Relaxed structures: P3121 Te(10-10) on I-42m Ag2BaGeS4(110)

6 cells of Te(10-10) on 4 of Ag2BaGeS4(110), with [1-21-6] along [1-1-1]; the film is strained by +1.1% and −4.3% in the plane and +2.1% along its normal. The learned potential PET-MAD placed the film on the substrate, for up to three pairs of terminations. DFT then relaxed up to 6 Å on each side of the interface, with the rest of the substrate held and the rest of the film rigid, and the same atoms of each slab alone.

The interface (Ag40Ba20Ge20S80Te108), relaxed in r2SCAN+rVV10:
268
Lattice="-12.5236 0 0 -3.9618 -12.3105 0 0 0 60.48" pbc="T T F"
S -14.901 -10.061 6.729
S -8.639 -10.061 6.729
S -9.789 -3.906 6.729
S -3.527 -3.906 6.729
Ag -13.486 -11.964 6.878
Ag -7.224 -11.964 6.878
Ag -8.374 -5.809 6.878
Ag -2.113 -5.809 6.878
S -11.729 -9.515 8.56
S -5.467 -9.515 8.56
Ge -13.936 -9.33 8.579
Ge -7.674 -9.33 8.579
S -12.879 -3.36 8.56
S -6.617 -3.36 8.56
Ge -8.824 -3.175 8.579
Ge -2.562 -3.175 8.579
Ba -11.309 -6.22 8.736
Ba -5.047 -6.22 8.736
Ba -12.459 -0.064 8.736
Ba -6.197 -0.064 8.736
S -14.418 -7.172 8.798
S -8.156 -7.172 8.798
S -9.306 -1.017 8.798
S -3.044 -1.017 8.798
S -14.748 -10.239 10.459
S -8.486 -10.239 10.459
S -9.636 -4.083 10.459
S -3.374 -4.083 10.459
Ag -11.104 -9.582 11.004
Ag -4.843 -9.582 11.004
Ag -12.255 -3.427 11.004
Ag -5.993 -3.427 11.004
Ag -13.094 -11.986 11.146
Ag -6.832 -11.986 11.146
Ag -14.244 -5.831 11.146
Ag -7.982 -5.831 11.146
S -12.16 -7.153 11.66
S -5.899 -7.153 11.66
S -7.049 -0.998 11.66
S -0.787 -0.998 11.66
S -10.831 -10.18 13.47
S -4.57 -10.18 13.47
Ba -13.93 -9.233 13.47
Ba -7.668 -9.233 13.47
S -9.167 -6.361 13.47
S -2.905 -6.361 13.47
Ge -11.374 -6.155 13.47
Ge -5.112 -6.155 13.47
S -11.981 -4.024 13.47
S -5.72 -4.024 13.47
Ba -8.818 -3.078 13.47
Ba -2.556 -3.078 13.47
S -10.317 -0.206 13.47
S -4.055 -0.206 13.47
Ge -6.262 0 13.47
Ge 0 0 13.47
S -12.173 -7.118 15.299
S -5.911 -7.118 15.299
S -7.061 -0.962 15.299
S -0.799 -0.962 15.299
Ag -10.799 -9.233 15.879
Ag -4.537 -9.233 15.879
Ag -8.243 -6.155 15.879
Ag -1.981 -6.155 15.879
Ag -11.949 -3.078 15.879
Ag -5.687 -3.078 15.879
Ag -9.393 0 15.879
Ag -3.131 0 15.879
S -14.729 -10.195 16.458
S -8.467 -10.195 16.458
S -9.617 -4.04 16.458
S -3.355 -4.04 16.458
S -11.723 -9.439 18.287
S -5.461 -9.439 18.287
Ge -13.93 -9.233 18.287
Ge -7.668 -9.233 18.287
S -14.537 -7.102 18.287
S -8.276 -7.102 18.287
Ba -11.374 -6.155 18.287
Ba -5.112 -6.155 18.287
S -12.873 -3.284 18.287
S -6.611 -3.284 18.287
Ge -8.818 -3.078 18.287
Ge -2.556 -3.078 18.287
S -9.426 -0.947 18.287
S -3.164 -0.947 18.287
Ba -6.262 0 18.287
Ba 0 0 18.287
S -14.729 -10.195 20.116
S -8.467 -10.195 20.116
S -9.617 -4.04 20.116
S -3.355 -4.04 20.116
Ag -10.799 -9.233 20.696
Ag -4.537 -9.233 20.696
Ag -8.243 -6.155 20.696
Ag -1.981 -6.155 20.696
Ag -11.949 -3.078 20.696
Ag -5.687 -3.078 20.696
Ag -9.393 0 20.696
Ag -3.131 0 20.696
S -12.173 -7.118 21.275
S -5.911 -7.118 21.275
S -7.061 -0.962 21.275
S -0.799 -0.962 21.275
S -10.831 -10.18 23.104
S -4.57 -10.18 23.104
Ba -13.93 -9.233 23.104
Ba -7.668 -9.233 23.104
S -9.167 -6.361 23.104
S -2.905 -6.361 23.104
Ge -11.374 -6.155 23.104
Ge -5.112 -6.155 23.104
S -11.981 -4.024 23.104
S -5.72 -4.024 23.104
Ba -8.818 -3.078 23.104
Ba -2.556 -3.078 23.104
S -10.317 -0.206 23.104
S -4.055 -0.206 23.104
Ge -6.262 0 23.104
Ge 0 0 23.104
S -5.902 -7.16 24.91
S -12.149 -7.146 24.948
S -7.029 -0.966 24.946
S -0.855 -1.011 24.876
Ag -13.056 -12.003 25.513
Ag -14.231 -5.88 25.525
Ag -8.02 -5.866 25.45
Ag -12.178 -3.397 25.55
Ag -5.891 -3.361 25.53
Ag -6.921 -12.071 25.566
Ag -4.827 -9.577 25.598
Ag -11.121 -9.561 25.651
S -14.735 -10.215 26.022
S -8.533 -10.176 26.047
S -9.554 -3.971 26.09
S -3.244 -3.998 26.087
Ba -12.354 -0.198 27.667
S -8.146 -6.985 27.849
Ba -4.967 -6.238 27.787
Ge -13.995 -9.347 27.934
Ge -7.767 -9.171 27.884
Ba -11.27 -6.227 27.926
Ge -8.637 -3.096 27.92
S -5.556 -9.517 28.018
S -14.402 -7.169 27.987
S -12.714 -3.341 28.004
S -6.434 -3.312 27.965
Ge -2.394 -3.145 27.968
S -2.96 -0.976 28.024
S -9.171 -0.93 27.979
Ba -6.083 -0.038 27.96
S -11.805 -9.569 28.126
S -15.237 -10.262 29.551
S -3.207 -4.353 29.636
S -8.667 -10.021 29.68
S -9.444 -4.122 29.706
Ag -6.447 -11.421 29.755
Ag -7.794 -5.974 30.218
Ag -9.92 -0.03 30.218
Ag -14.442 -6.442 30.424
Te -13.107 -9.904 31.581
Te -6.436 -7.944 31.667
Te -5.059 -3.853 31.705
Te -10.681 -2.269 31.662
Te -11.939 -6.202 31.94
Te -3.9 -0.348 31.995
Te -5.338 -11.33 32.444
Te -3.817 -7.006 32.587
Te -8.2 -1.114 32.691
Te -10.741 -9.241 32.993
Te -2.526 -2.98 32.954
Te -9.335 -5.124 33.053
Te -15.093 -9.435 33.513
Te -12.471 -1.169 33.66
Te -13.762 -5.372 33.91
Te -6.847 -3.349 33.869
Te -9.601 -11.631 34.004
Te -8.041 -7.407 33.987
Te -13.806 -12.164 35.749
Te -11.153 -3.958 35.74
Te -6.863 -10.145 35.781
Te -12.464 -8.118 35.76
Te -5.538 -6.002 35.754
Te -4.225 -1.968 35.776
Te -11.321 -11.158 36.807
Te -4.399 -9.106 36.807
Te -10 -7.054 36.807
Te -3.078 -5.002 36.807
Te -8.68 -2.951 36.807
Te -1.758 -0.899 36.807
Te -15.599 -11.434 37.811
Te -8.677 -9.382 37.811
Te -14.278 -7.33 37.811
Te -7.356 -5.279 37.811
Te -12.958 -3.227 37.811
Te -6.035 -1.175 37.811
Te -7.489 -12.164 39.7
Te -13.09 -10.112 39.7
Te -6.168 -8.06 39.7
Te -11.77 -6.008 39.7
Te -4.848 -3.957 39.7
Te -10.449 -1.905 39.7
Te -5.059 -11.158 40.754
Te -10.661 -9.106 40.754
Te -3.739 -7.054 40.754
Te -9.34 -5.002 40.754
Te -2.418 -2.951 40.754
Te -8.019 -0.899 40.754
Te -9.337 -11.434 41.758
Te -14.938 -9.382 41.758
Te -8.016 -7.33 41.758
Te -13.618 -5.279 41.758
Te -6.696 -3.227 41.758
Te -12.297 -1.175 41.758
Te -13.751 -12.164 43.648
Te -6.828 -10.112 43.648
Te -12.43 -8.06 43.648
Te -5.508 -6.008 43.648
Te -11.109 -3.957 43.648
Te -4.187 -1.905 43.648
Te -11.321 -11.158 44.702
Te -4.399 -9.106 44.702
Te -10 -7.054 44.702
Te -3.078 -5.002 44.702
Te -8.68 -2.951 44.702
Te -1.758 -0.899 44.702
Te -15.599 -11.434 45.706
Te -8.677 -9.382 45.706
Te -14.278 -7.33 45.706
Te -7.356 -5.279 45.706
Te -12.958 -3.227 45.706
Te -6.035 -1.175 45.706
Te -7.489 -12.164 47.595
Te -13.09 -10.112 47.595
Te -6.168 -8.06 47.595
Te -11.77 -6.008 47.595
Te -4.848 -3.957 47.595
Te -10.449 -1.905 47.595
Te -5.059 -11.158 48.649
Te -10.661 -9.106 48.649
Te -3.739 -7.054 48.649
Te -9.34 -5.002 48.649
Te -2.418 -2.951 48.649
Te -8.019 -0.899 48.649
Te -9.247 -11.359 49.664
Te -14.849 -9.307 49.664
Te -7.927 -7.256 49.664
Te -13.528 -5.204 49.664
Te -6.606 -3.152 49.664
Te -12.207 -1.101 49.664
Te -13.433 -11.949 51.664
Te -6.511 -9.897 51.664
Te -12.112 -7.846 51.664
Te -5.19 -5.794 51.664
Te -10.792 -3.742 51.664
Te -3.869 -1.69 51.664
Te -10.982 -10.909 52.75
Te -4.059 -8.857 52.75
Te -9.661 -6.806 52.75
Te -2.739 -4.754 52.75
Te -8.34 -2.702 52.75
Te -1.418 -0.65 52.75
Te -15.197 -11.103 53.7
Te -8.274 -9.051 53.7
Te -13.876 -7 53.7
Te -6.954 -4.948 53.7
Te -12.555 -2.896 53.7
Te -5.633 -0.844 53.7

The strained slab of P3121 Te(10-10) alone (Te108), relaxed in r2SCAN+rVV10:
108
Lattice="-12.5236 0 0 -3.9618 -12.3105 0 0 0 35.84" pbc="T T F"
Te -7.684 -12.271 7.006
Te -13.285 -10.219 7.005
Te -6.363 -8.167 7.005
Te -11.965 -6.116 7.005
Te -5.043 -4.064 7.005
Te -10.644 -2.012 7.005
Te -5.218 -11.267 7.953
Te -10.819 -9.215 7.952
Te -3.897 -7.163 7.954
Te -9.499 -5.112 7.952
Te -2.577 -3.059 7.953
Te -8.179 -1.008 7.953
Te -9.481 -11.522 9.009
Te -15.082 -9.47 9.009
Te -8.16 -7.418 9.008
Te -13.762 -5.366 9.009
Te -6.84 -3.314 9.008
Te -12.441 -1.263 9.009
Te -13.728 -12.146 10.962
Te -6.806 -10.094 10.962
Te -12.408 -8.042 10.962
Te -5.486 -5.99 10.962
Te -11.087 -3.939 10.962
Te -4.165 -1.887 10.962
Te -11.252 -11.11 11.994
Te -4.33 -9.058 11.994
Te -9.931 -7.007 11.994
Te -3.009 -4.955 11.994
Te -8.61 -2.903 11.994
Te -1.688 -0.851 11.994
Te -15.53 -11.386 12.998
Te -8.608 -9.335 12.998
Te -14.209 -7.283 12.998
Te -7.287 -5.231 12.998
Te -12.888 -3.179 12.998
Te -5.966 -1.128 12.998
Te -7.42 -12.116 14.887
Te -13.021 -10.064 14.887
Te -6.099 -8.012 14.887
Te -11.7 -5.961 14.887
Te -4.778 -3.909 14.887
Te -10.38 -1.857 14.887
Te -4.99 -11.11 15.941
Te -10.591 -9.058 15.941
Te -3.669 -7.007 15.941
Te -9.271 -4.955 15.941
Te -2.349 -2.903 15.941
Te -7.95 -0.851 15.941
Te -9.268 -11.386 16.946
Te -14.869 -9.335 16.946
Te -7.947 -7.283 16.946
Te -13.549 -5.231 16.946
Te -6.627 -3.179 16.946
Te -12.228 -1.128 16.946
Te -13.681 -12.116 18.835
Te -6.759 -10.064 18.835
Te -12.361 -8.012 18.835
Te -5.439 -5.961 18.835
Te -11.04 -3.909 18.835
Te -4.118 -1.857 18.835
Te -11.252 -11.11 19.889
Te -4.33 -9.058 19.889
Te -9.931 -7.007 19.889
Te -3.009 -4.955 19.889
Te -8.61 -2.903 19.889
Te -1.688 -0.851 19.889
Te -15.53 -11.386 20.893
Te -8.608 -9.335 20.893
Te -14.209 -7.283 20.893
Te -7.287 -5.231 20.893
Te -12.888 -3.179 20.893
Te -5.966 -1.128 20.893
Te -7.42 -12.116 22.782
Te -13.021 -10.064 22.782
Te -6.099 -8.012 22.782
Te -11.7 -5.961 22.782
Te -4.778 -3.909 22.782
Te -10.38 -1.857 22.782
Te -4.99 -11.11 23.836
Te -10.591 -9.058 23.836
Te -3.669 -7.007 23.836
Te -9.271 -4.955 23.836
Te -2.349 -2.903 23.836
Te -7.95 -0.851 23.836
Te -9.178 -11.312 24.851
Te -14.779 -9.26 24.851
Te -7.857 -7.208 24.851
Te -13.459 -5.156 24.851
Te -6.537 -3.105 24.851
Te -12.138 -1.053 24.851
Te -13.364 -11.901 26.851
Te -6.441 -9.85 26.851
Te -12.043 -7.798 26.851
Te -5.121 -5.746 26.851
Te -10.722 -3.694 26.851
Te -3.8 -1.643 26.851
Te -10.912 -10.862 27.937
Te -3.99 -8.81 27.937
Te -9.592 -6.758 27.937
Te -2.67 -4.706 27.937
Te -8.271 -2.655 27.937
Te -1.349 -0.603 27.937
Te -15.127 -11.056 28.887
Te -8.205 -9.004 28.887
Te -13.807 -6.952 28.887
Te -6.885 -4.9 28.887
Te -12.486 -2.849 28.887
Te -5.564 -0.797 28.887
